Relaxed surfaces of Zr2Zn (I4/mmm)

Miller indices refer to the conventional cell with roughly a = 3.3 Å, c = 11.3 Å. A slab's termination, or an adsorbate's site, needn't be the most stable one. Unless it was free, the lattice is the bulk crystal's, which may come from another functional.

A (001) slab (3 Zn and 6 Zr atoms), relaxed in r2SCAN with the first 3 atoms held:
9
Lattice="3.2886 0 0 0 3.2886 0 0 0 30.2126" pbc="T T F"
Zn 1.644 1.644 13.16
Zr 0 0 14.927
Zr 1.644 1.644 17.053
Zn 0 0 7.535
Zr 1.644 1.644 9.226
Zr 0 0 11.419
Zn 0 0 18.797
Zr 1.644 1.644 20.521
Zr 0 0 22.521

A (001) slab (3 Zn and 6 Zr atoms), relaxed in r2SCAN:
9
Lattice="3.2886 0 0 0 3.2886 0 0 0 29.8542" pbc="T T F"
Zr 0 0 7.652
Zn 1.644 1.644 9.259
Zr 0 0 11.06
Zr 1.644 1.644 13.154
Zn 0 0 14.927
Zr 1.644 1.644 16.701
Zr 0 0 18.794
Zn 1.644 1.644 20.595
Zr 0 0 22.202

A (103) slab (6 Zn and 12 Zr atoms), relaxed in r2SCAN:
18
Lattice="3.2886 0 0 -1.6443 7.5079 0 0 0 27.5528" pbc="T T F"
Zn 1.644 3.161 7.541
Zr 0 0.795 7.722
Zr 0 5.666 7.657
Zr 0 3.546 9.938
Zn 1.644 1.167 10.044
Zr 1.644 6.233 10.223
Zr 0 1.225 12.453
Zr 1.644 3.898 12.553
Zn 0 6.28 12.654
Zn 0 4.306 14.899
Zr 1.644 6.687 15
Zr 1.644 1.852 15.099
Zr 1.644 4.352 17.329
Zn 0 1.91 17.509
Zr 0 7.039 17.615
Zr 1.644 2.282 19.831
Zr 0 4.919 19.896
Zn 1.644 7.424 20.011

A (110) slab (7 Zn and 14 Zr atoms), relaxed in r2SCAN:
21
Lattice="4.6508 0 0 -2.3254 5.6599 0 0 0 28.9523" pbc="T T F"
Zn 0 0 7.4
Zr 2.325 1.687 7.653
Zr 0 3.973 7.653
Zr 0 1.751 9.795
Zr 2.325 3.909 9.795
Zn 2.325 0 9.932
Zn 0 0 12.121
Zr 2.325 1.779 12.151
Zr 0 3.88 12.151
Zn 2.325 0 14.476
Zr 0 1.761 14.476
Zr 2.325 3.899 14.476
Zn 0 0 16.831
Zr 2.325 1.779 16.802
Zr 0 3.88 16.802
Zn 2.325 0 19.02
Zr 0 1.751 19.157
Zr 2.325 3.909 19.157
Zr 2.325 1.687 21.299
Zr 0 3.973 21.299
Zn 0 0 21.553

A (101) slab (5 Zn and 10 Zr atoms), relaxed in r2SCAN with the first 5 atoms held:
15
Lattice="3.2886 0 0 -1.6443 5.8939 0 0 0 29.7041" pbc="T T F"
Zn 1.644 4.059 12.73
Zr 0 1.903 13.816
Zr 0 5.297 14.802
Zn 1.644 3.142 15.888
Zr 0 0.986 16.974
Zr 0 3.762 7.681
Zr 1.644 1.264 8.502
Zn 1.644 5.013 9.619
Zr 0 2.806 10.66
Zr 1.644 0.311 11.657
Zr 0 4.363 17.929
Zn 1.644 2.277 19.119
Zr 0 0.026 20.077
Zr 0 3.561 21.178
Zn 1.644 1.153 22.03

A (105) slab (16 Zn and 32 Zr atoms), relaxed in r2SCAN with the first 18 atoms held:
48
Lattice="3.2886 0 0 0 19.9627 0 0 0 29.9184" pbc="T T F"
Zr 1.644 9.48 12.571
Zr 0 19.461 12.571
Zn 1.644 1.855 13.094
Zn 0 11.836 13.094
Zr 0 4.212 13.618
Zr 1.644 14.193 13.618
Zr 1.644 6.771 14.436
Zr 0 16.753 14.436
Zn 0 9.128 14.959
Zn 1.644 19.109 14.959
Zr 0 1.503 15.482
Zr 1.644 11.484 15.482
Zr 1.644 4.062 16.301
Zr 0 14.044 16.301
Zn 0 6.419 16.824
Zn 1.644 16.4 16.824
Zr 1.644 8.775 17.347
Zr 0 18.757 17.347
Zn 0 19.852 7.643
Zr 1.644 2.376 8.235
Zr 0 12.626 8.305
Zr 0 4.953 8.85
Zr 1.644 15.046 9.021
Zn 0 17.495 9.235
Zn 1.644 7.256 9.392
Zr 0 9.663 9.873
Zr 1.644 19.772 9.909
Zr 0 2.326 10.81
Zr 1.644 12.153 10.795
Zn 1.644 4.669 11.192
Zn 0 14.447 11.261
Zr 1.644 16.872 11.694
Zr 0 6.949 11.773
Zr 1.644 1.325 18.146
Zr 0 11.364 18.225
Zn 0 3.605 18.726
Zn 1.644 13.79 18.657
Zr 1.644 5.948 19.108
Zr 0 16.084 19.123
Zr 0 8.465 20.009
Zr 1.644 18.574 20.046
Zn 0 1.018 20.526
Zn 1.644 10.742 20.683
Zr 0 13.191 20.898
Zr 1.644 3.321 21.069
Zr 1.644 15.61 21.613
Zr 0 5.898 21.683
Zn 1.644 8.384 22.276

A (112) slab (16 Zn and 32 Zr atoms), relaxed in r2SCAN:
48
Lattice="6.119 0 0 0 9.3015 0 0 0 32.2074" pbc="T T F"
Zn 0.084 0 7.769
Zr 1.572 2.397 8.406
Zr 1.572 6.904 8.406
Zr 3.557 0 9.034
Zr 3.715 4.651 9.23
Zn 5.137 2.248 9.439
Zn 5.137 7.053 9.439
Zr 0.725 4.651 10.277
Zr 0.823 0 10.372
Zr 2.774 2.345 11.16
Zr 2.774 6.957 11.16
Zn 4.323 0 11.749
Zn 4.38 4.651 11.971
Zr 5.985 2.301 12.412
Zr 5.985 7 12.412
Zr 1.781 4.651 13.233
Zr 1.834 0 13.337
Zn 3.497 2.403 13.978
Zn 3.497 6.898 13.978
Zr 5.057 0 14.563
Zr 5.132 4.651 14.695
Zr 0.94 2.3 15.398
Zr 0.94 7.001 15.398
Zn 2.547 4.651 16.017
Zn 2.621 0 16.19
Zr 4.228 2.351 16.809
Zr 4.228 6.951 16.809
Zr 0.036 0 17.513
Zr 0.111 4.651 17.645
Zn 1.672 2.248 18.229
Zn 1.672 7.054 18.229
Zr 3.335 4.651 18.87
Zr 3.387 0 18.974
Zr 5.303 2.349 19.795
Zr 5.303 6.952 19.795
Zn 0.788 0 20.236
Zn 0.845 4.651 20.459
Zr 2.395 2.306 21.047
Zr 2.395 6.995 21.047
Zr 4.345 4.651 21.835
Zr 4.443 0 21.93
Zn 0.031 2.403 22.769
Zn 0.031 6.899 22.769
Zr 1.453 0 22.977
Zr 1.611 4.651 23.174
Zr 3.597 2.254 23.802
Zr 3.597 7.048 23.802
Zn 5.084 4.651 24.439

A (213) slab (10 Zn and 20 Zr atoms), relaxed in r2SCAN:
30
Lattice="6.119 0 0 0.8837 7.3002 0 0 0 27.4194" pbc="T T F"
Zn 5.23 1.494 7.746
Zr 1.696 6.416 7.752
Zr 3.622 3.968 7.956
Zn 5.063 6.266 8.459
Zr 0.662 3.765 8.813
Zr 2.617 1.251 8.981
Zr 6.006 0.646 10.268
Zr 2.804 5.628 10.444
Zn 4.407 3.045 10.476
Zr 5.917 5.28 11.49
Zr 1.756 2.834 11.592
Zn 3.436 0.518 11.651
Zr 5.154 2.296 13.109
Zn 3.532 4.634 13.145
Zr 1.861 7.164 13.129
Zn 2.52 2.041 14.275
Zr 0.898 4.378 14.311
Zr 5.075 6.811 14.291
Zr 4.296 3.84 15.828
Zn 2.616 6.157 15.769
Zr 6.254 1.395 15.929
Zn 1.645 3.63 16.944
Zr 3.248 1.047 16.975
Zr 6.165 6.029 17.152
Zr 3.436 5.424 18.438
Zr 5.39 2.91 18.606
Zn 0.989 0.409 18.96
Zr 2.431 2.707 19.464
Zr 4.356 0.259 19.667
Zn 0.822 5.181 19.673

A (107) slab (10 Zn and 20 Zr atoms), relaxed in r2SCAN with the first 12 atoms held:
30
Lattice="3.2886 0 0 -1.6443 12.8264 0 0 0 29.2423" pbc="T T F"
Zr 1.644 7.25 11.853
Zn 0 2.044 12.444
Zr 0 9.664 13.035
Zr 1.644 4.299 13.305
Zn 1.644 11.919 13.896
Zr 0 6.713 14.486
Zr 1.644 1.348 14.756
Zn 1.644 8.968 15.347
Zr 0 3.762 15.938
Zr 0 11.224 16.207
Zn 1.644 6.017 16.798
Zr 0 0.811 17.389
Zr 0 3.427 7.781
Zn 0 10.79 8.193
Zr 1.644 5.743 8.824
Zr 0 0.359 8.984
Zn 0 8.09 9.399
Zr 1.644 2.729 10.223
Zr 1.644 10.224 10.393
Zn 0 4.952 11.021
Zr 0 12.632 11.597
Zr 0 8.256 17.646
Zn 1.644 3.109 18.222
Zr 1.644 10.664 18.849
Zr 0 5.332 19.02
Zn 0 12.797 19.844
Zr 1.644 7.702 20.258
Zr 0 2.318 20.418
Zn 0 10.098 21.049
Zr 1.644 4.635 21.461

A (100) slab (10 Zn and 20 Zr atoms), relaxed in r2SCAN:
30
Lattice="3.2886 0 0 0 11.3199 0 0 0 29.7987" pbc="T T F"
Zn 0 0 7.542
Zr 0 4.016 7.599
Zr 0 7.304 7.599
Zr 1.644 1.875 9.017
Zr 1.644 9.444 9.017
Zn 1.644 5.66 9.289
Zn 0 0 10.645
Zr 0 3.865 10.85
Zr 0 7.455 10.85
Zr 1.644 1.688 12.429
Zn 1.644 5.66 12.437
Zr 1.644 9.632 12.429
Zr 0 3.851 14.038
Zr 0 7.469 14.038
Zn 0 0 14.193
Zn 1.644 5.66 15.606
Zr 1.644 1.809 15.76
Zr 1.644 9.511 15.76
Zn 0 0 17.362
Zr 0 3.972 17.37
Zr 0 7.348 17.37
Zr 1.644 1.795 18.948
Zr 1.644 9.525 18.948
Zn 1.644 5.66 19.154
Zn 0 0 20.509
Zr 0 3.784 20.782
Zr 0 7.535 20.782
Zr 1.644 1.644 22.199
Zr 1.644 9.676 22.199
Zn 1.644 5.66 22.257

A (116) slab (10 Zn and 20 Zr atoms), relaxed in r2SCAN:
30
Lattice="4.6508 0 0 0 8.9834 0 0 0 28.3714" pbc="T T F"
Zn 0 1.784 7.716
Zr 0 4.764 7.663
Zr 0 7.825 8.01
Zn 2.325 0.141 8.769
Zr 2.325 3.026 8.966
Zr 2.325 6.11 9.21
Zr 0 1.103 10.395
Zr 0 4.291 10.674
Zn 0 7.152 10.669
Zr 2.325 8.303 11.817
Zr 2.325 2.473 12.047
Zn 2.325 5.403 12.061
Zr 0 6.438 13.43
Zr 0 0.617 13.488
Zn 0 3.519 13.501
Zn 2.325 1.716 14.87
Zr 2.325 4.618 14.884
Zr 2.325 7.78 14.941
Zr 0 2.762 16.325
Zn 0 8.815 16.31
Zr 0 5.915 16.554
Zr 2.325 0.944 17.697
Zn 2.325 7.066 17.702
Zr 2.325 4.132 17.976
Zr 0 8.109 19.161
Zr 0 2.209 19.406
Zn 0 5.094 19.603
Zr 2.325 6.393 20.361
Zr 2.325 0.471 20.708
Zn 2.325 3.451 20.655

A (102) slab (10 Zn and 20 Zr atoms), relaxed in r2SCAN with the first 10 atoms held:
30
Lattice="3.2886 0 0 0 13.0919 0 0 0 28.8634" pbc="T T F"
Zn 0 8.136 12.299
Zr 1.644 5.781 12.833
Zr 0 3.118 13.187
Zn 1.644 0.763 13.721
Zr 0 11.501 14.255
Zr 1.644 8.837 14.609
Zn 0 6.483 15.143
Zr 1.644 4.129 15.677
Zr 0 1.465 16.03
Zn 1.644 12.203 16.564
Zr 0 6.476 7.754
Zn 1.644 4.105 7.991
Zr 0 1.784 8.629
Zr 1.644 12.215 9.033
Zn 0 9.638 9.126
Zr 1.644 7.489 10.027
Zr 0 4.784 10.356
Zn 1.644 2.443 10.881
Zr 0 0.122 11.439
Zr 1.644 10.534 11.661
Zr 0 9.804 17.202
Zr 1.644 7.125 17.425
Zn 0 4.804 17.982
Zr 1.644 2.463 18.507
Zr 0 12.85 18.837
Zn 1.644 10.7 19.738
Zr 0 8.124 19.831
Zr 1.644 5.463 20.235
Zn 0 3.142 20.872
Zr 1.644 0.771 21.11

A (211) slab (20 Zn and 40 Zr atoms), relaxed in r2SCAN:
60
Lattice="6.119 0 0 0.8168 13.718 0 0 0 29.5845" pbc="T T F"
Zn 0.974 13.533 7.615
Zr 3.681 1.291 8.241
Zr 1.035 8.368 8.296
Zr 0.619 2.464 8.662
Zr 4.108 9.435 8.695
Zn 1.705 11.066 8.685
Zn 4.337 4.026 8.863
Zr 1.851 5.391 9.487
Zr 5.366 12.257 9.557
Zr 5.154 6.665 9.771
Zr 2.52 13.525 9.903
Zn 2.622 7.952 10.517
Zn 5.224 1.153 10.61
Zr 2.715 2.662 10.897
Zr 6.181 9.525 10.921
Zr 5.963 3.904 11.341
Zr 3.245 10.73 11.33
Zn 3.472 5.36 11.826
Zn 0.836 12.235 11.945
Zr 0.908 6.662 12.349
Zr 4.38 13.49 12.416
Zr 4.227 7.938 12.837
Zr 0.781 1.124 12.875
Zn 4.346 2.417 13.292
Zn 1.721 9.302 13.346
Zr 1.842 3.894 13.825
Zr 5.283 10.713 13.805
Zr 5.082 5.087 14.266
Zr 2.444 11.98 14.319
Zn 2.58 6.543 14.791
Zn 6.056 13.351 14.793
Zr 2.738 1.089 15.319
Zr 6.192 7.914 15.265
Zr 5.977 2.282 15.759
Zr 3.354 9.18 15.779
Zn 0.797 10.591 16.238
Zn 3.473 3.759 16.292
Zr 0.92 5.052 16.709
Zr 4.409 11.956 16.748
Zr 4.256 6.404 17.168
Zr 1.609 13.232 17.236
Zn 1.681 7.659 17.639
Zn 4.347 0.816 17.759
Zr 1.857 2.272 18.244
Zr 5.391 9.163 18.255
Zr 5.104 3.513 18.687
Zr 2.455 10.369 18.664
Zn 2.596 5.023 18.975
Zn 6.014 11.942 19.067
Zr 6.117 6.369 19.682
Zr 3.483 13.229 19.814
Zr 3.27 7.637 20.028
Zr 5.968 0.785 20.098
Zn 3.483 2.15 20.722
Zr 1.081 3.711 20.922
Zn 0.812 8.828 20.9
Zr 4.528 10.459 20.889
Zr 4.139 4.885 21.343
Zr 1.483 11.526 21.288
Zn 1.543 6.36 21.969
